Relaxed structures from a DFT study of one Al atom on free-standing pristine monolayer 1H-TaS2

They can include metastable forms and reference structures, such as a clean host or a free molecule. Learned potentials proposed many of the starting structures, and made any amorphous part.

A slab (AlS32Ta16, net moment 1 μB), relaxed in rev-vdW-DF2:
49
Lattice="13.3021 0 0 -6.6511 11.52 0 0 0 17" pbc="T T F"
S 1.667 0.966 6.256
S 4.981 0.973 6.302
S 8.308 0.963 6.251
S 11.633 0.994 6.306
S -0.009 3.846 6.291
S 3.328 3.84 6.285
S 6.636 3.841 6.299
S 9.983 3.841 6.278
S -1.66 6.717 6.266
S 1.654 6.726 6.294
S 4.984 6.713 6.257
S 8.312 6.723 6.3
S -3.33 9.601 6.298
S 0.003 9.595 6.28
S 3.294 9.589 6.303
S 6.672 9.588 6.293
Ta 0.059 1.921 7.84
Ta 9.91 1.928 7.841
Ta 1.675 4.79 7.848
Ta 8.323 4.772 7.847
Ta 3.356 7.631 7.841
Ta 6.617 7.641 7.84
Ta -4.971 10.608 7.84
Ta -1.637 10.562 7.848
Ta 1.626 10.613 7.841
Ta 4.993 10.556 7.759
Ta 3.297 1.923 7.853
Ta 6.687 1.902 7.853
Ta -1.674 4.818 7.851
Ta 4.973 4.824 7.853
Ta -3.294 7.664 7.851
Ta -0.023 7.681 7.851
S 1.669 0.967 9.439
S 4.981 0.973 9.402
S 8.306 0.964 9.446
S 11.636 0.981 9.399
S -0.004 3.841 9.406
S 3.328 3.839 9.419
S 6.636 3.84 9.404
S 9.978 3.836 9.419
S -1.661 6.718 9.439
S 1.66 6.723 9.404
S 4.985 6.71 9.44
S 8.306 6.72 9.396
S -3.331 9.607 9.398
S 0.004 9.602 9.418
S 3.306 9.593 9.402
S 6.666 9.591 9.409
Al 4.98 10.566 10.749

A slab (AlS32Ta16), relaxed in rev-vdW-DF2:
49
Lattice="13.3021 0 0 -6.6511 11.52 0 0 0 17" pbc="T T F"
S 4.998 0.958 6.133
S 8.301 0.962 6.136
S -0.006 3.847 6.13
S 3.325 3.849 6.141
S 6.65 3.841 6.098
S 9.968 3.85 6.136
S 4.98 6.716 6.141
S 8.32 6.713 6.133
S -3.322 9.598 6.125
S 3.316 9.601 6.13
S 1.652 0.957 6.17
S 11.644 0.958 6.164
S -1.674 6.719 6.155
S 1.661 6.721 6.157
S -0.004 9.61 6.155
S 6.648 9.611 6.17
Ta 3.36 1.926 7.691
Ta 9.951 1.935 7.689
Ta -0.002 1.967 7.704
Ta 6.646 1.965 7.698
Ta -1.662 4.776 7.708
Ta 1.658 4.776 7.708
Ta 5.036 4.773 7.698
Ta 8.272 4.782 7.698
Ta 6.663 7.646 7.691
Ta -3.352 7.7 7.71
Ta -0.011 7.685 7.709
Ta 3.344 7.695 7.708
Ta -4.937 10.531 7.707
Ta 4.947 10.539 7.703
Ta -1.694 10.573 7.71
Ta 1.684 10.572 7.708
S 1.664 0.963 9.275
S 5.003 0.965 9.268
S 8.298 0.968 9.262
S 11.634 0.963 9.276
S 3.333 3.85 9.258
S 6.65 3.841 9.298
S 9.962 3.85 9.262
S -0.004 3.853 9.294
S -1.675 6.717 9.263
S 1.664 6.719 9.259
S 4.983 6.709 9.258
S 8.317 6.705 9.269
S -3.316 9.594 9.303
S -0.003 9.611 9.263
S 3.312 9.597 9.293
S 6.649 9.598 9.274
Al 0.001 -0.001 10.902

A slab (AlS32Ta16), relaxed in rev-vdW-DF2:
49
Lattice="13.3021 0 0 -6.6511 11.52 0 0 0 17" pbc="T T F"
S 8.289 0.978 6.13
S 11.593 0.983 6.138
S -0.044 3.868 6.138
S 3.287 3.866 6.128
S 6.616 3.869 6.14
S 9.941 3.86 6.099
S -1.691 6.733 6.13
S 8.271 6.736 6.14
S -0.031 9.618 6.124
S 6.609 9.62 6.128
S 1.635 0.976 6.161
S 4.943 0.978 6.17
S 1.618 6.739 6.153
S 4.954 6.74 6.151
S -3.364 9.63 6.169
S 3.287 9.63 6.153
Ta 6.653 1.946 7.69
Ta -0.053 1.951 7.689
Ta 3.286 1.986 7.704
Ta 9.935 1.982 7.697
Ta -1.738 4.805 7.697
Ta 1.631 4.795 7.707
Ta 4.948 4.8 7.706
Ta 8.324 4.794 7.697
Ta -3.347 7.665 7.69
Ta -0.061 7.718 7.707
Ta 3.286 7.703 7.705
Ta 6.631 7.715 7.706
Ta -5.065 10.561 7.704
Ta -1.648 10.551 7.705
Ta 1.599 10.592 7.707
Ta 4.977 10.589 7.707
S 1.625 0.982 9.281
S 4.954 0.983 9.273
S 8.293 0.983 9.268
S 11.59 0.987 9.259
S -0.049 3.869 9.259
S 3.288 3.872 9.293
S 6.622 3.869 9.257
S 9.941 3.86 9.295
S -1.694 6.726 9.268
S 1.617 6.738 9.259
S 4.956 6.739 9.26
S 8.274 6.73 9.257
S -3.363 9.618 9.273
S -0.025 9.614 9.299
S 3.287 9.63 9.26
S 6.604 9.616 9.293
Al 3.298 0.016 10.901

A slab (AlS32Ta16), relaxed in rev-vdW-DF2:
49
Lattice="13.3021 0 0 -6.6511 11.52 0 0 0 17" pbc="T T F"
S 4.975 0.959 6.59
S 8.314 0.953 6.564
S -0.008 3.814 6.626
S 3.317 3.839 6.573
S 6.634 3.849 6.556
S 9.983 3.843 6.566
S -1.66 6.713 6.579
S 1.66 6.722 6.611
S 4.984 6.728 6.57
S 8.308 6.733 6.589
S -3.362 9.62 6.629
S 0.008 9.6 6.582
S 3.343 9.618 6.626
S 1.648 0.947 6.703
S 11.642 0.96 6.743
S 6.656 9.618 6.707
Ta 6.677 1.939 8.126
Ta 9.894 1.966 8.146
Ta 4.999 4.797 8.132
Ta 8.308 4.771 8.125
Ta 0.025 1.953 8.231
Ta 3.352 1.951 8.151
Ta -1.683 4.799 8.16
Ta 1.679 4.776 8.164
Ta 6.636 7.636 8.15
Ta -3.306 7.668 8.156
Ta -0.026 7.691 8.154
Ta 3.356 7.676 8.164
Ta -4.962 10.547 8.235
Ta -1.645 10.55 8.157
Ta 4.971 10.524 8.23
Ta 1.656 10.581 8.161
S 5.013 0.971 9.695
S 8.279 0.969 9.724
S 6.64 3.846 9.698
S 3.35 3.863 9.721
S 9.951 3.865 9.721
S -1.661 6.716 9.731
S 1.654 6.726 9.705
S 4.98 6.688 9.724
S 8.317 6.694 9.696
S -3.298 9.583 9.748
S 0.006 9.599 9.728
S -0.009 3.879 9.752
S 3.287 9.587 9.752
S 1.809 1.042 9.93
S 11.495 1.043 9.903
S 6.653 9.433 9.927
Al 13.296 0.003 10.444

A slab (AlS32Ta16, net moment 1 μB), relaxed in rev-vdW-DF2:
49
Lattice="13.3021 0 0 -6.6511 11.52 0 0 0 17" pbc="T T F"
S 11.626 0.956 6.25
S 1.647 0.983 6.295
S 4.984 0.959 6.254
S 8.294 0.965 6.291
S -0.002 3.835 6.265
S 3.31 3.842 6.283
S 6.641 3.834 6.269
S 9.954 3.838 6.292
S -1.676 6.718 6.291
S 1.661 6.713 6.265
S 4.968 6.717 6.283
S 8.302 6.709 6.255
S -3.317 9.585 6.278
S -0.012 9.598 6.292
S 3.318 9.589 6.266
S 6.611 9.585 6.299
Ta -0.069 1.927 7.834
Ta 3.367 1.918 7.831
Ta 6.62 1.925 7.843
Ta 9.997 1.895 7.844
Ta -1.655 4.765 7.839
Ta 1.639 4.805 7.843
Ta 4.999 4.787 7.841
Ta 8.283 4.81 7.844
Ta -3.365 7.646 7.833
Ta 6.662 7.626 7.835
Ta 0.019 7.657 7.843
Ta 3.303 7.684 7.846
Ta -4.991 10.549 7.754
Ta -1.662 10.595 7.832
Ta 1.69 10.557 7.841
Ta 4.936 10.599 7.837
S 1.648 0.974 9.393
S 4.987 0.961 9.424
S 8.295 0.968 9.395
S 11.625 0.959 9.433
S -0.009 3.831 9.416
S 3.315 3.837 9.397
S 6.643 3.833 9.416
S 9.953 3.837 9.392
S -1.681 6.713 9.388
S 1.658 6.712 9.426
S 4.974 6.713 9.402
S 8.304 6.704 9.426
S -3.32 9.585 9.406
S -0.013 9.604 9.388
S 3.317 9.597 9.42
S 6.622 9.588 9.395
Al -5.006 10.563 10.75

A slab (AlS32Ta16), relaxed in rev-vdW-DF2:
49
Lattice="13.3021 0 0 -6.6511 11.52 0 0 0 17" pbc="T T F"
S 7.897 1.206 6.041
S 9.958 4.25 6.454
S -0.368 9.42 6.454
S 4.784 1.027 6.813
S 6.494 3.99 6.811
S -1.681 6.733 6.814
S 0.094 3.764 7.014
S 3.32 3.847 7.025
S 1.778 6.682 7.013
S 8.197 6.905 7.017
S -3.546 9.616 7.019
S 11.686 1.145 7.095
S 3.19 9.468 7.067
S 1.579 0.824 7.195
S 5.068 6.865 7.194
Ta 9.6 2.181 7.473
Ta 1.252 10.761 7.465
S 6.234 9.843 8.138
Ta 6.656 1.923 8.198
Ta -1.642 4.824 8.342
Ta 8.269 4.798 8.302
Ta -0.008 7.659 8.339
Ta -1.684 10.602 8.302
Ta -3.262 7.647 8.508
Ta 3.318 1.913 8.58
Ta 1.712 4.776 8.613
Ta 4.993 4.815 8.579
Ta 3.979 11.127 8.602
Ta 0.12 1.923 8.761
Ta 3.388 7.592 8.756
Ta 6.819 7.555 8.917
Ta -4.792 10.484 8.922
S 8.589 0.802 9.297
S 10.019 3.523 9.546
S 0.3 9.728 9.542
S 5.163 0.937 9.914
S 6.759 3.708 9.917
S -1.565 6.668 9.974
S -0.072 3.902 10.122
S 8.562 6.424 10.134
S 1.579 6.763 10.118
S -2.942 9.539 10.138
S 3.387 3.81 10.157
S 1.778 0.96 10.333
S 5.048 6.628 10.327
S 11.84 0.855 10.477
S 3.524 9.483 10.489
Al 5.654 10.185 10.59
S 7.478 9.124 10.959

A slab (AlS32Ta16), relaxed in rev-vdW-DF2:
49
Lattice="13.3021 0 0 -6.6511 11.52 0 0 0 17" pbc="T T F"
Al -6.643 11.515 6.098
S 1.661 0.962 7.73
S 5 0.963 7.733
S 8.297 0.969 7.743
S 11.636 0.962 7.719
S 3.331 3.849 7.744
S 6.649 3.841 7.705
S 9.961 3.85 7.743
S -0.002 3.852 7.706
S -1.674 6.719 7.744
S 1.664 6.719 7.738
S 4.982 6.711 7.744
S 8.317 6.708 7.733
S -3.317 9.595 7.703
S -0.005 9.61 7.743
S 3.314 9.595 7.706
S 6.648 9.6 7.73
Ta 3.36 1.928 9.312
Ta 9.961 1.929 9.311
Ta -0.008 1.968 9.297
Ta 6.639 1.964 9.303
Ta -1.656 4.772 9.293
Ta 1.656 4.783 9.294
Ta 5.031 4.775 9.304
Ta 8.27 4.787 9.303
Ta 6.661 7.646 9.312
Ta -3.353 7.699 9.294
Ta 0.001 7.68 9.297
Ta 3.337 7.694 9.295
Ta -4.94 10.532 9.297
Ta 4.942 10.543 9.297
Ta -1.692 10.574 9.294
Ta 1.69 10.568 9.293
S 1.651 0.959 10.832
S 11.647 0.955 10.841
S -1.674 6.718 10.846
S -0.004 9.611 10.846
S 6.646 9.61 10.832
S 4.996 0.959 10.872
S 8.301 0.964 10.86
S -0.002 3.847 10.874
S 3.324 3.849 10.861
S 6.649 3.841 10.902
S 9.966 3.849 10.86
S 1.664 6.719 10.853
S 4.979 6.717 10.861
S 8.319 6.714 10.871
S -3.321 9.597 10.878
S 3.318 9.598 10.874

A slab (AlS32Ta16, net moment 0.1 μB), relaxed in rev-vdW-DF2:
49
Lattice="13.3021 0 0 -6.6511 11.52 0 0 0 17" pbc="T T F"
S 8.127 1.072 5.834
S -0.163 9.467 6.049
S 10.01 4.045 6.051
S 8.316 6.711 6.228
S -3.316 9.602 6.227
S 4.902 1.02 6.311
S 6.556 3.885 6.31
S -1.601 6.683 6.252
S 6.791 9.519 6.283
S 1.574 1.042 6.47
S 0.05 3.746 6.536
S 3.292 3.86 6.455
S 1.769 6.724 6.535
S 4.873 6.756 6.469
S 3.447 9.599 7.045
S 11.702 0.85 7.056
Ta 9.726 2.116 7.33
Ta 1.367 10.683 7.322
Ta 6.699 1.894 7.801
Ta 8.289 4.8 7.788
Ta 6.694 7.609 7.791
Ta -3.276 7.651 7.793
Ta -4.906 10.557 7.788
Ta -1.676 10.581 7.788
Ta -1.657 4.843 7.871
Ta -0.035 7.653 7.87
Ta 3.337 1.94 7.992
Ta 4.978 4.781 7.992
Ta 1.699 4.779 8.084
Ta 0.162 1.965 8.329
Ta 3.368 7.522 8.325
Ta 4.013 11.11 8.905
S 6.448 9.716 9.14
S 8.557 0.817 9.154
S 9.987 3.677 9.225
S 0.147 9.672 9.222
S 5.084 0.92 9.419
S 6.733 3.778 9.421
S -1.688 6.735 9.441
S 8.357 6.719 9.376
S -3.304 9.564 9.375
S 1.795 0.816 9.616
S 3.384 3.807 9.606
S -0.087 3.94 9.65
S 1.534 6.747 9.648
S 5.177 6.678 9.615
S 11.892 0.941 10.501
S 3.472 9.387 10.514
Al 5.548 10.244 11.166
